Relaxed crystal structures

InAlO3 (Pnma), relaxed in r2SCAN:
{"group": "Pbnm", "cell": {"a": 5.054, "b": 5.243, "c": 7.387}, "sites": [["In", "4c", 0.9817, 0.0562, 0.25], ["Al", "4b", 0, 0.5, 0], ["O", "4c", 0.1113, 0.4557, 0.25], ["O", "8d", 0.6973, 0.2994, 0.0587]]}

In3Al5O12 (Ia-3d), relaxed in r2SCAN:
{"group": "Ia-3d", "cell": {"a": 11.834}, "sites": [["In", "24c", 0.125, 0, 0.25], ["Al", "16a", 0, 0, 0], ["Al", "24d", 0.375, 0, 0.25], ["O", "96h", 0.9713, 0.0521, 0.1499]]}

Sr12Al14O33 (P1), relaxed in r2SCAN:
{"group": "P1", "cell": {"a": 10.661, "b": 10.716, "c": 10.716, "alpha": 109.71, "beta": 109.18, "gamma": 109.68}, "sites": [["Sr", "1a", 0.192, 0.192, 0], ["Sr", "1a", 0.7985, 0.8088, -0.0086], ["Sr", "1a", 0.4767, 0.9725, 0.5089], ["Sr", "1a", -0.0104, 0.4997, 0.4943], ["Sr", "1a", 0.5858, -0.0074, 0.8884], ["Sr", "1a", 0.0981, 0.709, 0.1094], ["Sr", "1a", 0.9515, 0.8572, 0.6168], ["Sr", "1a", 0.2329, 0.3469, 0.3847], ["Sr", "1a", 0.4876, 0.846, 0.1362], ["Sr", "1a", 0.7046, 0.3491, 0.8533], ["Sr", "1a", 0.09, 0.2463, 0.6449], ["Sr", "1a", 0.5961, 0.4634, 0.3496], ["Al", "1a", 0.4677, 0.4742, -0.0033], ["Al", "1a", 0.7168, 0.2314, 0.4928], ["Al", "1a", 0.5909, 0.7213, 0.623], ["Al", "1a", 0.0963, -0.0216, 0.3736], ["Al", "1a", 0.2176, 0.8489, 0.8715], ["Al", "1a", 0.9675, 0.3537, 0.126], ["Al", "1a", 0.3771, 0.6297, 0.7814], ["Al", "1a", 0.8437, 0.6084, 0.2131], ["Al", "1a", 0.3084, 0.1001, 0.7452], ["Al", "1a", 0.3429, 0.5678, 0.2469], ["Al", "1a", 0.8481, 0.0643, 0.8157], ["Al", "1a", 0.3473, 0.0684, 0.2471], ["Al", "1a", 0.8433, 0.5962, 0.7073], ["Al", "1a", 0.8771, 0.1381, 0.2827], ["O", "1a", 0.9281, 0.9991, 0.9349], ["O", "1a", 0.2154, 0.4725, 0.6146], ["O", "1a", 0.851, 0.6174, 0.3804], ["O", "1a", 0.4678, 0.0961, 0.7438], ["O", "1a", 0.3478, 0.7316, 0.2497], ["O", "1a", -0.0254, 0.1091, 0.7471], ["O", "1a", 0.3517, 0.2333, 0.2539], ["O", "1a", 0.8528, 0.5999, 0.8724], ["O", "1a", 0.713, 0.9794, 0.1207], ["O", "1a", 0.3499, 0.7896, 0.8564], ["O", "1a", 0.9337, 0.5078, 0.1478], ["O", "1a", 0.1468, 0.0178, 0.5618], ["O", "1a", 0.4426, 0.593, 0.4317], ["O", "1a", 0.437, 0.5992, 0.9363], ["O", "1a", 0.6562, 0.5106, 0.0584], ["O", "1a", 0.334, 0.2829, 0.8482], ["O", "1a", 0.4257, 0.4913, 0.1464], ["O", "1a", 0.5376, 0.7081, 0.7587], ["O", "1a", 0.9479, 0.7895, 0.2315], ["O", "1a", 0.2364, -0.0032, 0.8291], ["O", "1a", 0.1578, 0.4096, 0.1654], ["O", "1a", 0.8269, 0.2082, 0.9383], ["O", "1a", 0.2576, 0.9066, 0.0608], ["O", "1a", 0.7339, 0.6727, 0.6307], ["O", "1a", 0.0343, 0.1076, 0.3543], ["O", "1a", 0.7128, 0.2026, 0.6387], ["O", "1a", 0.5315, 0.091, 0.3325], ["O", "1a", 0.7638, 0.4215, 0.5381], ["O", "1a", 0.8564, 0.2164, 0.4435], ["O", "1a", 0.6539, 0.9137, 0.6726], ["O", "1a", 0.2487, -0.0034, 0.3351], ["O", "1a", 0.0284, 0.7019, 0.734], ["O", "1a", 0.9567, 0.2995, 0.2615]]}

Ba12Al14O33 (P1), relaxed in r2SCAN:
{"group": "P1", "cell": {"a": 10.92, "b": 11.058, "c": 11.096, "alpha": 110.33, "beta": 109, "gamma": 109.41}, "sites": [["Ba", "1a", 0.192, 0.192, 0], ["Ba", "1a", 0.7886, 0.8121, 0.9867], ["Ba", "1a", 0.4774, 0.9732, 0.5032], ["Ba", "1a", 0.9977, 0.5182, 0.4937], ["Ba", "1a", 0.5618, 1, 0.8841], ["Ba", "1a", 0.0896, 0.7092, 0.0962], ["Ba", "1a", 0.9364, 0.8637, 0.6093], ["Ba", "1a", 0.2373, 0.3522, 0.394], ["Ba", "1a", 0.4898, 0.8487, 0.1386], ["Ba", "1a", 0.6972, 0.3535, 0.8433], ["Ba", "1a", 0.063, 0.2526, 0.6459], ["Ba", "1a", 0.592, 0.4662, 0.3326], ["Al", "1a", 0.4623, 0.4784, 0.9916], ["Al", "1a", 0.7103, 0.2418, 0.4833], ["Al", "1a", 0.581, 0.7243, 0.6174], ["Al", "1a", 0.0867, 0.9838, 0.368], ["Al", "1a", 0.2104, 0.8536, 0.8663], ["Al", "1a", 0.9635, 0.3591, 0.1262], ["Al", "1a", 0.3679, 0.6283, 0.7767], ["Al", "1a", 0.8403, 0.6139, 0.2124], ["Al", "1a", 0.3007, 0.1054, 0.7346], ["Al", "1a", 0.3343, 0.5735, 0.2413], ["Al", "1a", 0.8449, 0.0676, 0.8267], ["Al", "1a", 0.341, 0.0762, 0.2439], ["Al", "1a", 0.8339, 0.602, 0.7017], ["Al", "1a", 0.8692, 0.1444, 0.2738], ["O", "1a", 0.9262, 1.0058, 0.9388], ["O", "1a", 0.2088, 0.4728, 0.6202], ["O", "1a", 0.8519, 0.6278, 0.3765], ["O", "1a", 0.455, 0.103, 0.7276], ["O", "1a", 0.337, 0.7311, 0.2431], ["O", "1a", 0.964, 0.1157, 0.7574], ["O", "1a", 0.3531, 0.2401, 0.2571], ["O", "1a", 0.8404, 0.5998, 0.8578], ["O", "1a", 0.707, 0.9932, 0.1157], ["O", "1a", 0.3262, 0.7743, 0.8493], ["O", "1a", 0.9207, 0.5052, 0.1477], ["O", "1a", 0.1464, 0.0332, 0.5568], ["O", "1a", 0.4463, 0.6131, 0.4249], ["O", "1a", 0.443, 0.5979, 0.9232], ["O", "1a", 0.6513, 0.5228, 0.072], ["O", "1a", 0.338, 0.2863, 0.8516], ["O", "1a", 0.4089, 0.5027, 0.1312], ["O", "1a", 0.5087, 0.7037, 0.7348], ["O", "1a", 0.9481, 0.7925, 0.2382], ["O", "1a", 0.2403, 0.9901, 0.8108], ["O", "1a", 0.1535, 0.4251, 0.1712], ["O", "1a", 0.8287, 0.2147, 0.9415], ["O", "1a", 0.261, 0.9305, 0.0562], ["O", "1a", 0.7179, 0.6702, 0.6306], ["O", "1a", 0.0103, 0.0986, 0.3425], ["O", "1a", 0.7243, 0.2094, 0.6264], ["O", "1a", 0.5229, 0.1053, 0.336], ["O", "1a", 0.7645, 0.4317, 0.5402], ["O", "1a", 0.8371, 0.2213, 0.4211], ["O", "1a", 0.6586, 0.9176, 0.6828], ["O", "1a", 0.2309, 1.0064, 0.3193], ["O", "1a", 0.0191, 0.7182, 0.7426], ["O", "1a", 0.9535, 0.2985, 0.2528]]}

Ca12Al14O33 (P1), relaxed in r2SCAN:
{"group": "P1", "cell": {"a": 10.369, "b": 10.383, "c": 10.375, "alpha": 109.32, "beta": 109.34, "gamma": 109.77}, "sites": [["Ca", "1a", 0.192, 0.192, 0], ["Ca", "1a", 0.8096, 0.8168, 0.9911], ["Ca", "1a", 0.4848, 0.9809, 0.5129], ["Ca", "1a", 0.9905, 0.4971, 0.494], ["Ca", "1a", 0.5982, 0.9955, 0.886], ["Ca", "1a", 0.1081, 0.7196, 0.1144], ["Ca", "1a", 0.9644, 0.8595, 0.6153], ["Ca", "1a", 0.2361, 0.355, 0.3818], ["Ca", "1a", 0.4917, 0.8537, 0.1327], ["Ca", "1a", 0.7153, 0.3531, 0.8555], ["Ca", "1a", 0.0995, 0.2444, 0.6393], ["Ca", "1a", 0.603, 0.4703, 0.3561], ["Al", "1a", 0.4755, 0.479, 0.9959], ["Al", "1a", 0.7247, 0.2328, 0.4944], ["Al", "1a", 0.5984, 0.7252, 0.6234], ["Al", "1a", 0.1056, 0.9828, 0.3733], ["Al", "1a", 0.2268, 0.8552, 0.872], ["Al", "1a", 0.9758, 0.3598, 0.1244], ["Al", "1a", 0.3873, 0.638, 0.7853], ["Al", "1a", 0.85, 0.6126, 0.2075], ["Al", "1a", 0.3147, 0.1056, 0.7471], ["Al", "1a", 0.3518, 0.5697, 0.2448], ["Al", "1a", 0.8522, 0.0684, 0.8095], ["Al", "1a", 0.3554, 0.071, 0.2482], ["Al", "1a", 0.8533, 0.6022, 0.7057], ["Al", "1a", 0.8876, 0.1443, 0.2852], ["O", "1a", 0.9359, 1.0035, 0.9372], ["O", "1a", 0.2204, 0.4769, 0.6123], ["O", "1a", 0.8554, 0.6188, 0.379], ["O", "1a", 0.478, 0.0978, 0.7476], ["O", "1a", 0.3568, 0.7392, 0.2486], ["O", "1a", 0.9832, 0.1091, 0.7392], ["O", "1a", 0.3554, 0.2397, 0.2547], ["O", "1a", 0.865, 0.6088, 0.8775], ["O", "1a", 0.7197, 0.9808, 0.1178], ["O", "1a", 0.3722, 0.8112, 0.8605], ["O", "1a", 0.9529, 0.5228, 0.1441], ["O", "1a", 0.1431, 0.0102, 0.5596], ["O", "1a", 0.441, 0.5862, 0.4329], ["O", "1a", 0.4413, 0.6157, 0.9514], ["O", "1a", 0.6619, 0.5031, 0.0404], ["O", "1a", 0.3315, 0.2908, 0.8353], ["O", "1a", 0.4456, 0.491, 0.1554], ["O", "1a", 0.5596, 0.7134, 0.7715], ["O", "1a", 0.9484, 0.7969, 0.2182], ["O", "1a", 0.2383, 1.0123, 0.8409], ["O", "1a", 0.1643, 0.4007, 0.1543], ["O", "1a", 0.8245, 0.2099, 0.9359], ["O", "1a", 0.2568, 0.899, 0.0602], ["O", "1a", 0.7492, 0.6857, 0.6235], ["O", "1a", 0.0578, 0.1258, 0.3603], ["O", "1a", 0.7095, 0.2071, 0.6431], ["O", "1a", 0.5419, 0.0868, 0.3247], ["O", "1a", 0.7657, 0.4232, 0.5292], ["O", "1a", 0.8751, 0.2223, 0.4567], ["O", "1a", 0.65, 0.9186, 0.6671], ["O", "1a", 0.2662, 0.9957, 0.3458], ["O", "1a", 0.0392, 0.7003, 0.7211], ["O", "1a", 0.9674, 0.3163, 0.271]]}

Cd4Al6O13 (I-43m), relaxed in r2SCAN:
{"group": "I-43m", "cell": {"a": 8.666}, "sites": [["Cd", "8c", 0.1489, 0.1489, 0.1489], ["Al", "12d", 0.25, 0.5, 0], ["O", "2a", 0, 0, 0], ["O", "24g", 0.1361, 0.1361, 0.4027]]}

Cd4Al6O13 (R-3), relaxed in r2SCAN:
{"group": "R-3", "cell": {"a": 14.214, "c": 9.505}, "sites": [["Cd", "18f", 0.1527, 0.9806, 0.7441], ["Cd", "3a", 0, 0, 0], ["Cd", "3b", 0, 0, 0.5], ["Al", "18f", 0.2051, 0.9728, 0.4197], ["Al", "18f", 0.212, 0.989, 0.0798], ["O", "18f", 0.219, 0.1587, 0.753], ["O", "18f", 0.3202, -0.0014, 0.7504], ["O", "18f", 0.1115, 0.9006, 0.9572], ["O", "18f", 0.1002, 0.8863, 0.5375], ["O", "6c", 0, 0, 0.2569]]}

Cd4Al6O13 (Iba2), relaxed in r2SCAN:
{"group": "Iba2", "cell": {"a": 10.524, "b": 18.077, "c": 5.11}, "sites": [["Cd", "8c", 0.1541, 0.1564, 0.53], ["Cd", "8c", 0.3833, 0.1625, 0.0281], ["Al", "8c", 0.1218, 0.2365, 0.0378], ["Al", "8c", 0.1266, 0.035, -0.0789], ["Al", "8c", 0.3933, 0.0491, 0.5311], ["O", "8c", 0.0221, 0.2307, 0.3329], ["O", "8c", 0.2708, 0.2412, 0.2554], ["O", "8c", 0.1481, 0.1277, 0.0007], ["O", "8c", 0.3929, 0.1456, 0.5865], ["O", "8c", 0.2183, 0.0355, 0.5873], ["O", "8c", 0.4189, 0.0443, 0.175], ["O", "4a", 0, 0, 0.2108]]}
